Relaxed structures: P4/mcc NbTe4(110) on Fm-3m Au(110)

2 cells of NbTe4(110) on 11 of Au(110), with [1-10] along [3-3-2]; the film is strained by +4.1% and −1.1% in the plane and −1.1% along its normal. The learned potential PET-MAD placed the film on the substrate, for up to three pairs of terminations. DFT then relaxed up to 6 Å on each side of the interface, with the rest of the substrate held and the rest of the film rigid, and the same atoms of each slab alone.

The interface (88 Au, 12 Nb and 48 Te atoms), relaxed in r2SCAN+rVV10:
148
Lattice="-8.722 -4.1116 0 5.8147 -12.3348 0 0 0 38.4" pbc="T T F"
Au -1.447 -14.394 6.675
Au -4.355 -10.283 6.675
Au -1.448 -10.283 6.675
Au 1.46 -10.283 6.675
Au 4.367 -10.283 6.675
Au -7.262 -6.171 6.675
Au -4.355 -6.171 6.675
Au -1.448 -6.171 6.675
Au 1.46 -6.171 6.675
Au -4.355 -2.059 6.675
Au -1.448 -2.059 6.675
Au -2.903 -12.338 7.934
Au 0.004 -12.338 7.934
Au 2.912 -12.338 7.934
Au -5.81 -8.227 7.934
Au -2.903 -8.227 7.934
Au 0.004 -8.227 7.934
Au 2.912 -8.227 7.934
Au -8.717 -4.115 7.934
Au -5.81 -4.115 7.934
Au -2.903 -4.115 7.934
Au 0.004 -4.115 7.934
Au -1.45 -14.392 9.518
Au -4.357 -10.28 9.518
Au -1.45 -10.28 9.518
Au 1.458 -10.28 9.518
Au 4.365 -10.28 9.518
Au -7.264 -6.169 9.518
Au -4.357 -6.169 9.518
Au -1.45 -6.169 9.518
Au 1.458 -6.169 9.518
Au -4.357 -2.057 9.518
Au -1.45 -2.057 9.518
Au -2.906 -12.334 10.932
Au 0.001 -12.334 10.932
Au 2.909 -12.334 10.932
Au -5.813 -8.223 10.932
Au -2.906 -8.223 10.932
Au 0.001 -8.223 10.932
Au 2.909 -8.223 10.932
Au -8.72 -4.111 10.932
Au -5.813 -4.111 10.932
Au -2.906 -4.111 10.932
Au 0.002 -4.111 10.932
Au -1.44 -14.404 12.386
Au -4.356 -10.256 12.371
Au -1.453 -10.278 12.35
Au 1.45 -10.3 12.372
Au 4.364 -10.306 12.37
Au -7.278 -6.183 12.417
Au -1.468 -6.152 12.386
Au -4.373 -6.146 12.396
Au 1.45 -6.139 12.37
Au -4.349 -2.074 12.396
Au -1.445 -2.037 12.418
Au 2.906 -8.222 13.714
Au -2.885 -12.386 13.819
Au 0.021 -12.368 13.805
Au -2.931 -8.188 13.805
Au -0.026 -8.172 13.82
Au -5.824 -4.131 13.835
Au -2.9 -4.088 13.836
Au -2.885 -16.414 13.858
Au 2.877 -12.36 13.895
Au -5.788 -8.196 13.892
Au -0.026 -4.142 13.858
Au -4.329 -10.338 15.231
Au -1.459 -10.28 15.185
Au 4.352 -10.327 15.247
Au 1.414 -10.216 15.232
Au 1.457 -6.117 15.247
Au -7.294 -6.235 15.294
Au -4.393 -6.153 15.347
Au -1.433 -1.987 15.298
Au -1.354 -14.372 15.365
Au -1.556 -6.186 15.364
Au -4.333 -2.068 15.352
Au 2.906 -8.221 16.464
Au -2.831 -16.316 16.724
Au 0.243 -12.273 16.663
Au -2.531 -12.211 16.716
Au -0.391 -8.351 16.719
Au -3.163 -8.283 16.665
Au -0.08 -4.242 16.726
Au -5.765 -4.128 16.745
Au -2.959 -4.096 16.746
Au 2.804 -11.317 17.426
Au -5.722 -9.246 17.432
Te -6.697 -6.703 18.012
Te -2.026 -1.518 18.022
Te -4.179 -13.291 18.496
Te 1.262 -7.282 18.496
Te -0.968 -4.562 19.292
Te -7.757 -3.665 19.292
Te 1.554 -10.691 19.738
Te -4.478 -9.887 19.743
Nb -0.012 -2.05 20.267
Nb 4.215 -11.159 20.529
Nb 1.587 -5.315 20.534
Nb 2.901 -8.237 20.66
Te -6.073 -6.799 21.149
Te -2.674 -1.443 21.153
Te -3.039 -12.934 21.353
Te 0.117 -7.648 21.354
Te -0.043 -3.928 22.526
Te 0.026 -0.199 22.531
Te 2.874 -10.146 22.81
Te 2.924 -6.328 22.814
Te -2.799 -5.265 22.925
Te -5.937 -2.979 22.924
Te 0.119 -11.427 22.967
Te -3.043 -9.154 22.967
Te -2.73 -12.779 24.241
Te -0.192 -7.799 24.243
Te -5.637 -6.612 24.241
Te -3.1 -1.632 24.243
Nb -0.007 -13.375 25.077
Nb -1.462 -10.289 25.078
Nb -2.914 -7.208 25.077
Nb -4.369 -4.122 25.078
Te 1.262 -10.888 25.919
Te -4.182 -9.694 25.919
Te -1.646 -4.721 25.919
Te -7.089 -3.527 25.919
Te -4.281 -13.504 27.282
Te -1.581 -12.235 27.258
Te -1.342 -8.35 27.262
Te -7.189 -7.337 27.282
Te 1.361 -7.077 27.285
Te -4.488 -6.067 27.258
Te -4.25 -2.183 27.262
Te -1.546 -0.91 27.285
Te 1.576 -10.745 28.792
Te -4.49 -9.838 28.792
Te -1.332 -4.577 28.792
Te -7.398 -3.671 28.792
Nb 4.358 -11.317 29.442
Nb 2.903 -8.231 29.443
Nb 1.451 -5.149 29.442
Nb -0.005 -2.063 29.443
Te -3.307 -13.044 30.701
Te 0.397 -7.533 30.705
Te -6.214 -6.877 30.701
Te -2.51 -1.366 30.705
Te 3.108 -10.026 31.676
Te 2.705 -6.445 31.68
Te 0.201 -3.858 31.676
Te -0.202 -0.278 31.68

The strained slab of P4/mcc NbTe4(110) alone (12 Nb and 48 Te atoms), relaxed in r2SCAN+rVV10:
60
Lattice="-8.722 -4.1116 0 5.8147 -12.3348 0 0 0 26.88" pbc="T T F"
Te 4.117 -9.547 6.818
Te 1.684 -6.925 6.818
Te 1.21 -3.38 6.818
Te -1.224 -0.758 6.822
Te 1.829 -10.624 7.785
Te -4.751 -9.959 7.79
Te -1.078 -4.459 7.785
Te -7.66 -3.792 7.791
Nb 4.351 -11.32 9.043
Nb 2.898 -8.237 9.041
Nb 1.445 -5.155 9.041
Nb -0.008 -2.073 9.043
Te -3.061 -12.929 9.714
Te 0.131 -7.656 9.712
Te -5.966 -6.764 9.714
Te -2.776 -1.489 9.713
Te 2.826 -10.154 11.214
Te 2.966 -6.32 11.215
Te -0.081 -3.988 11.214
Te 0.058 -0.153 11.215
Te 0.13 -11.425 11.291
Te -3.06 -9.162 11.29
Te -2.777 -5.257 11.291
Te -5.968 -2.995 11.289
Te -2.734 -12.783 12.595
Te -0.196 -7.803 12.596
Te -5.641 -6.615 12.595
Te -3.104 -1.635 12.596
Nb -0.011 -13.379 13.431
Nb -1.466 -10.292 13.432
Nb -2.918 -7.211 13.431
Nb -4.373 -4.125 13.432
Te 1.258 -10.891 14.272
Te -4.186 -9.698 14.272
Te -1.65 -4.724 14.272
Te -7.093 -3.53 14.272
Te -4.285 -13.507 15.636
Te -1.585 -12.238 15.611
Te -1.346 -8.354 15.615
Te -7.192 -7.34 15.636
Te 1.357 -7.08 15.639
Te -4.492 -6.071 15.611
Te -4.253 -2.186 15.615
Te -1.55 -0.913 15.639
Te 1.572 -10.748 17.145
Te -4.494 -9.841 17.146
Te -1.335 -4.581 17.145
Te -7.402 -3.674 17.146
Nb 4.354 -11.32 17.795
Nb 2.899 -8.234 17.796
Nb 1.447 -5.153 17.795
Nb -0.008 -2.067 17.796
Te -3.31 -13.048 19.054
Te 0.393 -7.536 19.058
Te -6.218 -6.88 19.054
Te -2.514 -1.369 19.058
Te 3.104 -10.029 20.029
Te 2.701 -6.448 20.033
Te 0.197 -3.862 20.029
Te -0.206 -0.281 20.033
